Relaxed point defects in CaSnN2 (Pna21)

Each is one defect in a periodic cell, named by the atoms that it adds and removes. Nearby atoms may have rearranged, and its site needn't be the most stable one. Unless it was free, the lattice is the bulk crystal's, which may come from another functional.

One N vacancy (Ca16N31Sn16, charge +3), relaxed in r2SCAN+rVV10:
63
Lattice="0 0 11.0977 -6.0576 -7.7619 5.5489 6.0576 -7.7619 5.5489" pbc="T T T"
N 0.591 -2.73 2.297
Sn -0.406 -0.989 2.771
N -0.283 -0.783 4.823
N -3.62 -6.638 5.048
N 2.473 -6.632 5.062
N -0.571 -5.067 5.073
Ca 0.464 -2.923 5.42
Sn 0.476 -6.783 5.541
Sn -2.592 -4.908 5.489
Sn 3.444 -4.862 5.552
N 0.331 -7.015 7.581
N -2.76 -4.719 7.574
N 3.334 -4.681 7.616
N 3.632 -8.91 7.844
N 0.559 -2.747 7.835
N -2.444 -8.907 7.89
N 0.583 -10.536 8.043
Ca -3.534 -6.839 8.246
Ca 2.588 -6.826 8.223
Ca -0.404 -4.9 8.177
Sn -3.457 -10.672 8.323
Sn 2.662 -10.653 8.327
Sn -0.437 -8.732 8.345
Sn -0.359 -0.957 8.304
N -3.328 -10.865 10.377
N 2.8 -10.852 10.397
N -0.296 -8.534 10.414
N -0.289 -0.786 10.355
Ca 0.5 -10.692 10.627
N -3.636 -6.623 10.634
N 2.437 -6.602 10.619
N -0.617 -5.003 10.577
N -0.571 -12.758 10.709
Ca -2.582 -8.731 10.932
Ca 3.522 -8.694 10.961
Sn 0.422 -6.736 11.039
Ca 0.47 -2.918 10.998
Sn 0.422 -14.538 11.095
Sn -2.619 -4.903 11.092
Sn 3.448 -4.848 11.072
N 0.313 -6.922 13.123
N -2.742 -4.678 13.139
N 3.304 -4.675 13.127
N 0.27 -14.719 13.153
N -2.49 -8.935 13.338
N 3.638 -8.883 13.378
Ca -0.48 -12.644 13.721
Ca -3.586 -6.776 13.729
Ca 2.575 -6.79 13.755
Ca -0.466 -4.787 13.764
Sn -3.491 -10.7 13.883
Sn 2.977 -10.692 13.922
Sn -0.635 -8.46 13.932
N 2.667 -10.857 15.909
N -3.332 -10.826 15.926
N -0.286 -8.604 15.914
N -0.584 -12.732 16.11
Sn 0.393 -14.509 16.599
Ca -2.599 -8.731 16.615
Ca 3.525 -8.697 16.563
Ca 0.46 -10.7 16.73
N 0.233 -14.692 18.66
Ca -0.547 -12.637 19.353

One N vacancy (Ca16N31Sn16, charge -1), loosely relaxed in r2SCAN+rVV10:
63
Lattice="0 0 11.0977 -6.0576 -7.7619 5.5489 6.0576 -7.7619 5.5489" pbc="T T T"
N 0.583 -2.716 2.314
Sn -0.427 -0.959 2.765
N -0.296 -0.773 4.827
N -0.533 -5.053 5
N -3.628 -6.571 5.119
N 2.481 -6.601 5.051
Ca 0.464 -2.926 5.417
Sn 0.444 -6.823 5.477
Sn -2.522 -4.873 5.579
Sn 3.434 -4.832 5.555
N 0.37 -7.015 7.549
N -2.513 -4.771 7.635
N 3.295 -4.645 7.617
N -2.424 -8.918 7.744
N 3.638 -8.912 7.762
N 0.549 -2.737 7.831
N 0.6 -10.529 7.939
Ca -3.476 -6.821 8.19
Ca 2.607 -6.826 8.206
Sn 2.655 -10.65 8.314
Sn -3.447 -10.633 8.295
Sn -0.426 -8.743 8.287
Ca -0.341 -4.881 8.259
Sn -0.426 -0.969 8.307
N -0.323 -8.543 10.343
N -3.311 -10.806 10.366
N 2.829 -10.843 10.375
N -0.263 -0.749 10.377
N 2.456 -6.654 10.635
N -3.614 -6.636 10.611
N -0.567 -12.697 10.726
N -0.552 -5.026 10.663
Ca 0.558 -10.618 10.957
Ca 0.449 -2.899 11.012
Sn 0.418 -14.496 11.129
Ca -2.55 -8.704 11.123
Ca 3.543 -8.727 11.086
Sn 0.425 -6.8 11.117
Sn -2.596 -4.876 11.057
Sn 3.437 -4.871 11.085
N -2.72 -4.658 13.121
N 0.257 -14.662 13.193
N 0.228 -7.045 13.161
N 3.282 -4.689 13.153
N 3.611 -8.943 13.476
N -2.676 -8.766 13.567
Ca -0.463 -12.492 13.718
Ca -0.464 -4.871 13.712
Sn 2.507 -10.784 13.756
Sn -0.513 -8.941 13.752
Ca 2.505 -6.85 13.752
Ca -3.605 -6.697 13.816
Sn -3.501 -10.622 13.882
N -3.373 -10.867 15.943
N 2.718 -10.893 15.874
N -0.254 -8.611 15.855
N -0.602 -12.748 16.102
Ca -2.546 -8.7 16.395
Ca 3.497 -8.746 16.411
Sn 0.416 -14.499 16.615
Ca 0.504 -10.685 16.622
N 0.206 -14.665 18.676
Ca -0.543 -12.582 19.39

One Ca vacancy (Ca15N32Sn16, charge -2), relaxed in r2SCAN+rVV10:
63
Lattice="0 0 11.0977 -6.0576 -7.7619 5.5489 6.0576 -7.7619 5.5489" pbc="T T T"
N 0.568 -2.704 2.266
Sn -0.434 -0.948 2.741
N -0.278 -0.822 4.803
N -0.584 -5.024 5.027
N -3.608 -6.684 5.137
N 2.454 -6.57 5.106
Sn 0.424 -6.768 5.531
Sn -2.594 -4.897 5.533
Sn 3.511 -4.835 5.523
Ca 0.442 -2.943 5.458
N 0.287 -6.924 7.608
N -2.752 -4.699 7.579
N 3.416 -4.637 7.595
N -2.447 -8.909 7.841
N 3.597 -8.882 7.855
N 0.56 -2.752 7.871
Ca -3.536 -6.823 8.14
N 0.586 -10.489 8.225
Ca 2.572 -6.758 8.19
Sn 2.612 -10.659 8.308
Sn -3.472 -10.645 8.317
Sn -0.418 -8.725 8.31
Ca -0.538 -4.834 8.312
Sn -0.445 -0.976 8.337
N -0.589 -12.79 10.437
N 2.837 -10.858 10.368
N -3.355 -10.837 10.383
N -0.376 -8.521 10.385
N -0.365 -0.748 10.396
N -3.641 -6.623 10.552
N 2.417 -6.634 10.591
N -0.587 -5.067 10.711
Ca 0.493 -10.692 10.805
Ca -2.577 -8.709 11.022
Ca 3.509 -8.712 10.961
Ca 0.359 -2.905 10.96
Sn 0.389 -14.494 11.071
Sn 0.417 -6.811 11.13
Sn -2.643 -4.879 11.074
Sn 3.412 -4.876 11.084
N -2.77 -4.699 13.141
N 3.26 -4.672 13.147
N 0.218 -14.642 13.15
N 0.654 -10.466 13.227
N 0.31 -6.984 13.191
N 3.619 -8.878 13.336
N -2.41 -8.918 13.443
Ca -0.476 -4.836 13.712
Sn 2.621 -10.648 13.847
Ca -3.475 -6.827 13.838
Ca 2.566 -6.796 13.803
Sn -3.46 -10.661 13.861
Sn -0.355 -8.798 13.92
Ca -0.396 -12.468 13.962
N 3.132 -10.83 15.811
N -3.425 -10.887 15.915
N -0.25 -8.542 15.946
N -0.632 -12.842 16.279
Ca -2.449 -8.829 16.532
Sn 0.415 -14.564 16.638
Ca 3.395 -8.727 16.56
N 0.363 -14.769 18.704
Ca -0.435 -12.522 19.013

One Ca vacancy (Ca15N32Sn16, charge -1, atomic moments summing to 0.7 μB), loosely relaxed in r2SCAN+rVV10:
63
Lattice="0 0 11.0977 -6.0576 -7.7619 5.5489 6.0576 -7.7619 5.5489" pbc="T T T"
N 0.581 -2.701 2.303
Sn -0.446 -0.955 2.754
N -0.32 -0.827 4.819
N -0.59 -5.033 5.025
N 2.477 -6.559 5.125
N -3.61 -6.711 5.189
Ca 0.456 -2.94 5.443
Sn 0.448 -6.758 5.526
Sn -2.594 -4.913 5.539
Sn 3.533 -4.825 5.531
N 0.303 -6.931 7.595
N -2.717 -4.7 7.601
N 3.423 -4.621 7.599
N -2.421 -8.908 7.837
N 3.591 -8.904 7.85
N 0.582 -2.747 7.864
Ca -3.539 -6.843 8.104
N 0.579 -10.491 8.185
Ca 2.595 -6.753 8.173
Sn 2.589 -10.659 8.335
Sn -3.451 -10.635 8.329
Sn -0.399 -8.724 8.317
Ca -0.484 -4.84 8.278
Sn -0.436 -0.99 8.341
N -0.577 -12.812 10.426
N 2.817 -10.87 10.399
N -3.331 -10.827 10.394
N -0.359 -8.49 10.389
N -0.411 -0.788 10.404
N -3.667 -6.649 10.53
N 2.404 -6.6 10.574
N -0.625 -4.983 10.691
Ca 0.459 -10.697 10.794
Ca -2.564 -8.702 11.025
Ca 3.476 -8.7 10.963
Ca 0.469 -2.879 11.004
Sn 0.366 -14.526 11.081
Sn 0.41 -6.761 11.11
Sn -2.662 -4.96 11.107
Sn 3.428 -4.863 11.089
N -2.8 -4.703 13.149
N 3.252 -4.666 13.146
N 0.198 -14.653 13.156
N 0.613 -10.474 13.191
N 0.315 -6.944 13.168
N 3.609 -8.898 13.375
N -2.398 -8.883 13.456
Sn 2.575 -10.655 13.722
Ca -0.49 -4.816 13.72
Ca 2.573 -6.778 13.819
Sn -3.437 -10.64 13.857
Sn -0.341 -8.767 13.877
Ca -3.501 -6.831 13.884
Ca -0.409 -12.485 13.974
N 2.902 -10.899 15.795
N -3.363 -10.859 15.911
N -0.122 -8.567 15.905
N -0.617 -12.844 16.294
Ca -2.356 -8.837 16.536
Ca 3.348 -8.713 16.562
Sn 0.395 -14.585 16.65
N 0.351 -14.777 18.716
Ca -0.437 -12.523 19.018

One Sn vacancy (Ca16N32Sn15, charge -4), relaxed in r2SCAN+rVV10:
63
Lattice="0 0 11.0977 -6.0576 -7.7619 5.5489 6.0576 -7.7619 5.5489" pbc="T T T"
N 0.552 -2.774 2.29
Sn -0.451 -1.021 2.832
N -0.432 -0.931 4.929
N 2.44 -6.591 5.06
N -0.482 -5.006 5.07
N -3.313 -6.685 5.204
Sn 0.434 -6.787 5.538
Sn -2.539 -4.886 5.52
Sn 3.43 -4.786 5.506
Ca 0.435 -2.93 5.488
N 0.321 -7.002 7.608
N 3.2 -4.687 7.589
N -2.663 -4.607 7.596
N -2.435 -8.938 7.813
N 3.607 -8.943 7.781
N 0.575 -2.745 7.82
N 0.578 -10.543 7.87
Ca -3.591 -6.799 7.875
Ca 2.608 -6.833 8.194
Ca -0.437 -4.839 8.222
Sn -3.484 -10.656 8.316
Sn 2.62 -10.689 8.271
Sn -0.433 -8.777 8.31
Sn -0.401 -0.923 8.326
N 2.826 -10.85 10.324
N -0.277 -0.909 10.325
N -3.44 -10.768 10.366
N -0.303 -8.546 10.373
N -3.58 -6.648 10.484
N 2.439 -6.617 10.607
N -0.594 -5.028 10.627
N -0.663 -12.487 10.716
Ca 0.563 -10.658 10.97
Ca -2.585 -8.69 10.999
Ca 0.459 -2.89 10.987
Ca 3.466 -8.732 11.067
Sn 0.423 -6.766 11.078
Sn -2.637 -4.934 11.065
Sn 3.488 -4.866 11.082
N 0.298 -6.971 13.142
N -2.778 -4.756 13.143
N 3.324 -4.675 13.157
Ca -0.498 -12.618 13.426
N 0.616 -10.475 13.386
N -2.459 -8.885 13.436
N 3.57 -8.869 13.432
Ca 2.556 -6.79 13.786
Ca -0.513 -4.86 13.776
N 0.256 -14.674 13.887
Sn -3.492 -10.659 13.874
Sn 2.629 -10.642 13.906
Sn -0.422 -8.754 13.87
Ca -3.685 -6.829 13.986
N -3.35 -10.878 15.927
N -0.237 -8.593 15.926
N 2.737 -10.864 15.969
N -0.611 -12.717 16.072
Sn 0.385 -14.554 16.28
Ca 0.485 -10.732 16.544
Ca -2.544 -8.752 16.504
Ca 3.645 -8.666 16.469
N 0.25 -14.71 18.478
Ca -0.474 -12.69 19.484

One Sn vacancy (Ca16N32Sn15, charge -3, atomic moments summing to 0.7 μB), loosely relaxed in r2SCAN+rVV10:
63
Lattice="0 0 11.0977 -6.0576 -7.7619 5.5489 6.0576 -7.7619 5.5489" pbc="T T T"
N 0.553 -2.764 2.279
Sn -0.452 -1.035 2.885
N -0.426 -0.936 4.983
N 2.42 -6.592 5.057
N -0.508 -5.008 5.076
N -3.348 -6.711 5.182
Sn 0.411 -6.791 5.538
Sn -2.569 -4.909 5.514
Sn 3.426 -4.799 5.506
Ca 0.439 -2.953 5.517
N 0.314 -7.006 7.607
N 3.186 -4.688 7.589
N -2.671 -4.612 7.59
N -2.44 -8.938 7.825
N 3.621 -8.935 7.782
N 0.584 -10.535 7.865
Ca -3.587 -6.803 7.899
N 0.549 -2.738 7.887
Ca 2.59 -6.831 8.216
Ca -0.452 -4.864 8.229
Sn -0.395 -0.886 8.167
Sn -3.483 -10.657 8.325
Sn 2.619 -10.678 8.283
Sn -0.436 -8.779 8.313
N -0.221 -0.883 10.234
N 2.807 -10.86 10.335
N -3.439 -10.777 10.376
N -0.303 -8.56 10.376
N -3.575 -6.625 10.485
N 2.441 -6.621 10.625
N -0.577 -5.025 10.637
N -0.662 -12.581 10.707
Ca 0.535 -10.696 10.955
Ca -2.588 -8.686 10.989
Ca 0.465 -2.919 11
Ca 3.442 -8.74 11.069
Sn 0.42 -6.78 11.082
Sn -2.62 -4.917 11.066
Sn 3.484 -4.863 11.086
N 0.273 -6.978 13.142
N -2.766 -4.726 13.134
N 3.318 -4.673 13.157
Ca -0.501 -12.623 13.44
N 0.628 -10.476 13.376
N -2.466 -8.898 13.429
N 3.586 -8.849 13.454
Ca 2.521 -6.772 13.778
Ca -0.511 -4.86 13.781
N 0.252 -14.688 13.904
Sn -3.486 -10.663 13.886
Sn 2.636 -10.641 13.894
Sn -0.428 -8.765 13.871
Ca -3.621 -6.804 13.949
N -3.376 -10.877 15.94
N -0.227 -8.608 15.925
N 2.815 -10.821 15.959
N -0.61 -12.701 16.077
Sn 0.388 -14.538 16.257
Ca 0.529 -10.73 16.542
Ca -2.524 -8.754 16.514
Ca 3.604 -8.621 16.49
N 0.298 -14.667 18.466
Ca -0.474 -12.667 19.46

One interstitial N atom (Ca16N33Sn16, charge +1, atomic moments summing to 1.4 μB), loosely relaxed in r2SCAN+rVV10:
65
Lattice="0 0 11.0977 -6.0576 -7.7619 5.5489 6.0576 -7.7619 5.5489" pbc="T T T"
N 0.564 -2.726 2.213
Sn -0.439 -1.005 2.743
N -0.686 -4.981 4.79
N -0.283 -0.841 4.802
N 2.485 -6.617 4.864
Sn 0.445 -6.66 4.997
N -3.634 -6.668 5.103
Ca 0.417 -2.986 5.45
Sn -2.637 -4.892 5.478
Sn 3.45 -4.888 5.49
N 0.582 -6.389 7.152
N -2.746 -4.693 7.542
N 3.355 -4.703 7.558
N 0.577 -10.497 7.778
N -2.5 -8.934 7.879
N 3.58 -8.906 7.853
N 0.573 -2.768 7.867
N 0.105 -7.035 8.161
Ca -3.551 -6.817 8.166
Sn -3.522 -10.702 8.319
Sn 2.579 -10.662 8.315
Ca 2.634 -6.788 8.293
Sn -0.431 -1.004 8.295
Ca -0.594 -4.708 8.386
Sn -0.567 -9.005 8.513
N -3.386 -10.881 10.373
N 2.677 -10.867 10.365
N -0.328 -0.799 10.351
N -0.37 -8.667 10.542
N -0.592 -12.798 10.571
N -3.655 -6.634 10.557
N 2.414 -6.653 10.688
N -0.616 -5.037 10.775
Ca 3.51 -8.769 10.943
Ca 0.486 -2.897 10.945
Ca -2.676 -8.745 11.028
Sn 0.389 -14.551 11.072
Ca 0.472 -10.771 11.11
Sn 0.38 -6.83 11.123
Sn -2.685 -4.897 11.084
Sn 3.438 -4.868 11.09
N 0.234 -14.739 13.129
N -2.878 -4.703 13.129
N 3.34 -4.66 13.138
N 0.292 -6.995 13.225
N 3.63 -8.959 13.321
N -2.479 -8.929 13.405
N 0.57 -10.551 13.481
Ca -0.559 -4.794 13.522
Ca 2.63 -6.837 13.588
Ca -0.484 -12.634 13.798
Sn -3.456 -10.705 13.835
Sn 2.61 -10.672 13.835
Sn -0.463 -8.802 13.837
Ca -3.532 -6.838 13.805
N -3.314 -10.867 15.892
N 2.769 -10.856 15.888
N -0.301 -8.536 15.92
N -0.603 -12.808 16.182
Ca 0.48 -10.684 16.469
Ca 3.478 -8.712 16.521
Sn 0.397 -14.571 16.616
Ca -2.548 -8.747 16.551
N 0.282 -14.761 18.673
Ca -0.448 -12.626 19.268

One interstitial N atom (Ca16N33Sn16, charge +3), loosely relaxed in r2SCAN+rVV10:
65
Lattice="0 0 11.0977 -6.0576 -7.7619 5.5489 6.0576 -7.7619 5.5489" pbc="T T T"
N 0.59 -2.685 2.315
Sn -0.356 -0.964 2.803
N -0.233 -0.679 4.842
N -0.615 -5.063 5.027
N 2.402 -6.66 5.163
Ca 0.428 -2.911 5.363
Sn 3.355 -4.86 5.539
Sn 0.364 -6.81 5.571
N -3.973 -6.529 5.604
Sn -2.518 -4.749 5.669
N -4.339 -6.856 6.859
N 0.109 -6.949 7.633
N 3.414 -4.694 7.608
N -2.607 -4.636 7.696
N 0.679 -2.732 7.701
N 0.722 -10.48 7.756
N -2.371 -8.997 7.838
N 3.681 -8.822 7.958
Ca 2.453 -6.784 8.159
Sn -0.475 -1.124 8.188
Sn -3.452 -10.677 8.319
Sn 2.685 -10.645 8.349
Sn -0.351 -8.833 8.313
Ca -0.317 -4.752 8.252
Ca -2.712 -6.786 8.612
N -0.421 -0.92 10.258
N -0.742 -12.674 10.393
N -3.41 -10.869 10.37
N 2.705 -10.862 10.412
N -0.343 -8.591 10.371
N 2.381 -6.616 10.524
N -0.593 -5.049 10.598
Ca 3.476 -8.663 10.885
N -3.558 -6.627 10.903
Ca 0.45 -10.708 11.031
Ca 0.463 -2.936 11.029
Ca -2.568 -8.843 11.073
Sn 0.398 -6.815 11.087
Sn 3.366 -4.897 11.066
Sn -2.563 -4.784 11.161
N 0.413 -14.828 12.584
N 0.294 -7.014 13.142
N 3.178 -4.726 13.12
N -2.618 -4.631 13.216
N 3.585 -8.933 13.254
N 0.564 -10.581 13.472
N -2.435 -8.908 13.451
Ca -3.387 -6.792 13.518
Ca -0.414 -12.677 13.81
Ca 2.544 -6.86 13.815
Ca -0.361 -4.864 13.756
Sn -3.404 -10.675 13.866
Sn 2.609 -10.647 13.88
Sn -0.414 -8.776 13.88
N -3.351 -10.853 15.919
N 2.739 -10.828 15.938
N -0.355 -8.56 15.935
N -0.613 -12.79 16.265
Ca 0.476 -10.669 16.461
Ca -2.583 -8.763 16.583
Ca 3.449 -8.754 16.646
Sn 0.452 -14.476 16.771
N 0.289 -14.708 18.954
Ca -0.577 -12.441 19.093
Sn 0.059 -14.506 21.439

One interstitial N atom (Ca16N33Sn16, charge -1), loosely relaxed in r2SCAN+rVV10:
65
Lattice="0 0 11.0977 -6.0576 -7.7619 5.5489 6.0576 -7.7619 5.5489" pbc="T T T"
N 0.578 -2.698 2.283
Sn -0.489 -1.003 2.817
N -0.353 -0.801 4.872
N -0.389 -4.86 5.1
N -2.764 -6.635 5.163
N 2.43 -6.571 5.167
Sn 0.38 -6.727 5.559
Sn 3.407 -4.804 5.565
Sn -2.397 -4.699 5.594
Ca 0.562 -2.821 5.567
N 0.295 -6.955 7.624
N -2.686 -4.637 7.635
N 3.297 -4.611 7.622
Ca -3.564 -6.851 7.84
N 0.557 -10.519 7.879
N -2.4 -8.926 7.896
N 3.545 -8.941 7.918
N 0.575 -2.699 7.984
Ca 2.58 -6.775 8.176
Sn 2.575 -10.722 8.321
Sn -3.468 -10.638 8.337
Ca -0.447 -4.832 8.309
Sn -0.394 -8.735 8.36
Sn -0.518 -0.966 8.353
N 2.681 -10.856 10.378
N -3.291 -10.764 10.397
N -0.241 -8.548 10.417
N -3.662 -6.618 10.44
N -0.651 -12.789 10.582
N 2.424 -6.598 10.571
N -0.581 -4.985 10.703
Ca 0.436 -10.723 11.002
Ca 3.429 -8.706 10.957
Ca -2.524 -8.627 10.962
Ca 0.473 -2.803 10.97
Sn 0.102 -14.633 11.136
Sn 0.437 -6.747 11.12
Sn -2.636 -4.934 11.078
Sn 3.419 -4.886 11.132
N -2.787 -4.747 13.149
N 0.058 -14.69 13.212
N 0.321 -6.947 13.175
N 3.258 -4.692 13.194
N 3.543 -8.91 13.335
N 0.575 -10.526 13.386
N -2.394 -8.881 13.393
Ca -0.485 -4.815 13.759
Ca -0.526 -12.567 13.867
Sn 2.586 -10.659 13.893
Sn -3.439 -10.594 13.915
Sn -0.374 -8.744 13.868
Ca 2.547 -6.815 13.877
Ca -3.516 -6.857 14.025
N 2.688 -10.916 15.944
N -0.022 -8.599 15.911
N -3.303 -10.869 15.958
N 5.382 -8.597 15.951
N -0.61 -12.808 16.268
N -4.029 -7.365 16.276
Ca 0.484 -10.752 16.585
Ca -2.334 -8.848 16.588
Ca 3.227 -8.769 16.63
Sn 0.438 -14.564 16.654
N 0.293 -14.754 18.723
Ca -0.508 -12.625 19.288

One interstitial N atom (Ca16N33Sn16, charge -3), relaxed in r2SCAN+rVV10:
65
Lattice="0 0 11.0977 -6.0576 -7.7619 5.5489 6.0576 -7.7619 5.5489" pbc="T T T"
N 0.626 -2.8 2.18
Sn -0.464 -1.082 2.662
N -0.312 -0.863 4.708
N -3.615 -6.615 4.98
N -0.676 -5.023 5.062
N 2.426 -6.507 5.325
Sn 0.39 -6.691 5.626
Sn -2.702 -4.803 5.623
Sn 3.552 -4.808 5.615
Ca 0.37 -2.925 5.688
N -1.554 -2.723 7.031
N -3.274 -4.854 7.62
N 3.576 -8.94 7.74
N 0.241 -6.886 7.681
N 0.522 -10.482 7.782
N -2.421 -8.941 7.821
Ca 2.623 -6.763 8.137
N 0.859 -2.86 8.115
Sn 2.54 -10.653 8.243
Ca -0.708 -4.693 8.157
Sn -3.438 -10.681 8.316
Sn -0.422 -8.72 8.321
Ca -3.59 -6.97 8.262
Sn -0.597 -1.187 8.261
N 2.626 -10.853 10.276
N -3.329 -10.848 10.394
N -0.282 -8.536 10.382
N -0.256 -0.902 10.352
N -0.539 -12.831 10.538
N 2.466 -6.609 10.571
N -0.637 -5.005 10.574
N -3.596 -6.726 10.653
Ca 0.638 -2.981 10.813
Sn 0.437 -14.625 11.014
Ca 0.449 -10.693 10.975
Sn 0.436 -6.719 11.042
Sn -2.665 -4.898 11.037
Ca -2.511 -8.76 11.06
Sn 3.566 -4.928 11.113
Ca 3.538 -8.827 11.185
N 0.255 -14.829 13.07
N 0.213 -6.821 13.106
N -2.88 -4.718 13.096
N -2.39 -12.419 13.217
N 3.447 -4.657 13.169
N 0.64 -10.393 13.331
N -2.33 -8.884 13.441
Ca -0.108 -12.624 13.748
Ca -3.55 -6.884 13.726
Sn 2.72 -10.548 13.77
Ca -0.631 -4.762 13.764
Sn -0.311 -8.658 13.852
Sn -3.207 -10.692 13.957
N 3.328 -8.504 13.978
Ca 2.382 -6.547 13.984
N 2.684 -10.905 15.865
N -0.199 -8.483 15.928
N -3.032 -10.833 16.025
N -0.476 -12.853 16.183
Ca 3.469 -8.698 16.37
Ca 0.449 -10.671 16.483
Ca -2.475 -8.65 16.519
Sn 0.425 -14.669 16.616
N 0.253 -14.924 18.652
Ca -0.373 -12.697 19.251

One interstitial N atom (Ca16N33Sn16, charge +2, atomic moments summing to 0.7 μB), loosely relaxed in r2SCAN+rVV10:
65
Lattice="0 0 11.0977 -6.0576 -7.7619 5.5489 6.0576 -7.7619 5.5489" pbc="T T T"
N 0.567 -2.731 2.241
Sn -0.441 -1.01 2.755
N -0.668 -5.026 4.818
N -0.288 -0.848 4.811
N 2.503 -6.634 4.878
N -3.646 -6.69 5.11
Sn -2.631 -4.931 5.492
Sn 3.45 -4.885 5.488
Ca 0.421 -2.998 5.456
N 0.446 -6.312 7.068
N -2.734 -4.714 7.551
N 3.289 -4.722 7.554
N 0.592 -10.487 7.789
N -2.498 -8.903 7.915
N 3.577 -8.92 7.856
N 0.581 -2.756 7.858
N -0.021 -6.913 7.989
Ca -3.595 -6.809 8.175
Sn -3.519 -10.698 8.329
Sn 2.592 -10.67 8.337
Ca 2.692 -6.802 8.307
Sn -0.432 -1.007 8.298
Sn -0.566 -9.024 8.509
Ca -0.644 -4.599 8.494
N -3.377 -10.875 10.376
N 2.705 -10.894 10.38
N -0.33 -0.806 10.353
N -0.31 -8.604 10.501
N -0.59 -12.785 10.587
N -3.666 -6.652 10.571
N 2.421 -6.64 10.688
N -0.61 -5.032 10.846
Ca 3.511 -8.783 10.949
Ca -2.659 -8.736 10.995
Ca 0.518 -2.879 10.979
Sn 0.374 -14.555 11.072
Ca 0.494 -10.76 11.082
Sn -2.697 -4.924 11.109
Sn 3.455 -4.846 11.086
Sn 0.411 -6.804 11.206
N 0.187 -14.735 13.13
N 3.366 -4.636 13.134
N -2.911 -4.722 13.15
N 3.631 -8.984 13.323
N 0.34 -7.004 13.333
N 0.576 -10.573 13.443
N -2.468 -8.933 13.368
Ca -0.588 -4.768 13.532
Ca 2.74 -6.832 13.586
Ca -0.516 -12.625 13.763
Sn -3.46 -10.696 13.828
Sn 2.602 -10.691 13.827
Sn -0.472 -8.86 13.843
Ca -3.567 -6.864 13.802
N -3.302 -10.85 15.885
N 2.794 -10.888 15.879
N -0.288 -8.575 15.925
Sn 0.476 -6.697 15.851
N -0.601 -12.807 16.149
Ca 0.503 -10.713 16.475
Ca 3.479 -8.734 16.519
Sn 0.38 -14.572 16.617
Ca -2.527 -8.742 16.574
N 0.237 -14.75 18.674
Ca -0.427 -12.614 19.286

One interstitial N atom (Ca16N33Sn16, charge -2, atomic moments summing to 0.7 μB), relaxed in r2SCAN+rVV10:
65
Lattice="0 0 11.0977 -6.0576 -7.7619 5.5489 6.0576 -7.7619 5.5489" pbc="T T T"
N 0.625 -2.792 2.194
Sn -0.459 -1.072 2.668
N -0.308 -0.845 4.714
N -3.633 -6.647 4.955
N -0.674 -4.98 5.145
N 2.425 -6.535 5.218
Sn 0.4 -6.691 5.614
Sn -2.734 -4.859 5.575
Sn 3.527 -4.83 5.587
Ca 0.401 -2.887 5.67
N -1.581 -2.574 7.114
N -3.183 -4.864 7.597
N 3.602 -4.689 7.645
N 3.58 -8.934 7.744
N 0.258 -6.889 7.669
N 0.536 -10.479 7.794
N -2.42 -8.932 7.837
Ca -0.694 -4.703 8.137
N 0.859 -2.841 8.087
Ca 2.606 -6.777 8.177
Sn -3.436 -10.675 8.323
Sn 2.553 -10.651 8.255
Sn -0.415 -8.716 8.321
Ca -3.589 -6.96 8.285
Sn -0.491 -1.157 8.296
N 2.644 -10.863 10.294
N -3.345 -10.852 10.399
N -0.267 -8.535 10.382
N -0.278 -0.898 10.372
N -0.549 -12.828 10.548
N -0.633 -5.008 10.547
N 2.465 -6.612 10.609
N -3.591 -6.713 10.676
Ca 0.628 -2.991 10.841
Sn 0.424 -14.616 11.022
Ca 0.448 -10.693 10.973
Ca -2.502 -8.762 11.041
Sn 0.428 -6.717 11.05
Ca 3.527 -8.807 11.148
Sn -2.647 -4.893 11.054
Sn 3.556 -4.916 11.118
N 0.264 -14.82 13.075
N 0.211 -6.826 13.118
N -2.838 -4.704 13.112
N 3.434 -4.655 13.174
N 0.618 -10.421 13.344
N -2.332 -8.898 13.419
Ca -3.526 -6.878 13.694
Ca -0.194 -12.636 13.751
Sn 2.664 -10.627 13.794
Ca -0.604 -4.758 13.816
Sn -3.21 -10.699 13.94
Sn -0.325 -8.667 13.851
N 3.357 -8.58 13.858
Ca 2.417 -6.589 13.893
N 2.68 -10.904 15.874
N -0.208 -8.48 15.923
N -3.054 -10.836 16.007
N -0.49 -12.848 16.184
Ca 3.464 -8.717 16.388
Ca 0.437 -10.671 16.496
Ca -2.479 -8.664 16.531
Sn 0.428 -14.649 16.621
N 0.262 -14.89 18.663
Ca -0.379 -12.677 19.263

One interstitial Sn atom (Ca16N32Sn17, charge +4), relaxed in r2SCAN+rVV10:
65
Lattice="0 0 11.0977 -6.0576 -7.7619 5.5489 6.0576 -7.7619 5.5489" pbc="T T T"
N 0.524 -2.708 2.301
Sn -0.49 -0.975 2.74
N -0.291 -0.714 4.767
N 2.408 -6.597 5.007
N -3.731 -6.672 5.15
N -0.591 -4.968 5.151
Ca 0.506 -2.833 5.27
Sn -2.624 -4.842 5.388
Sn 0.418 -6.766 5.531
Sn 3.368 -4.828 5.453
Sn -3.778 -6.953 7.267
N 3.278 -4.686 7.516
N 0.188 -6.897 7.614
N -2.835 -5.036 7.559
N 0.681 -2.638 7.636
N -2.565 -8.653 7.722
N 0.586 -10.506 7.794
N 3.557 -8.856 7.831
Ca -0.379 -4.643 7.899
Sn -3.51 -10.565 8.238
Sn -0.374 -8.777 8.177
Ca 2.491 -6.771 8.236
Sn -0.477 -1.06 8.239
Sn 2.591 -10.592 8.377
Ca -1.874 -6.652 9.31
N -3.289 -10.774 10.272
N -0.511 -8.436 10.258
N -0.417 -0.884 10.303
N 2.617 -10.828 10.439
N -0.669 -12.72 10.521
N -0.665 -5.091 10.548
N 2.455 -6.664 10.643
Sn 0.145 -14.542 10.762
Ca 0.347 -10.628 10.976
Ca 3.524 -8.731 10.993
N -3.565 -6.613 10.953
Ca 0.401 -2.966 11
Sn 0.473 -6.795 11.133
Sn 3.418 -4.882 11.073
Ca -2.659 -8.818 11.264
Sn -2.618 -4.772 11.333
N 0.262 -14.773 12.924
N 3.232 -4.604 13.117
N 0.343 -7.007 13.167
N 3.576 -9.122 13.344
N 0.552 -10.592 13.399
N -2.68 -4.634 13.376
N -2.408 -8.9 13.621
Ca -0.533 -12.648 13.74
Ca 2.64 -6.852 13.714
Ca -3.584 -6.809 13.691
Ca -0.366 -4.874 13.833
Sn 2.55 -10.836 13.865
Sn -3.452 -10.697 13.857
Sn -0.341 -8.781 13.897
N -3.425 -10.914 15.901
N 2.711 -10.92 15.92
N -0.208 -8.581 15.962
N -0.622 -12.797 16.149
Ca -2.501 -8.824 16.217
Ca 0.464 -10.746 16.481
Ca 3.369 -8.751 16.505
Sn 0.409 -14.506 16.672
N 0.142 -14.717 18.753
Ca -0.568 -12.536 19.226
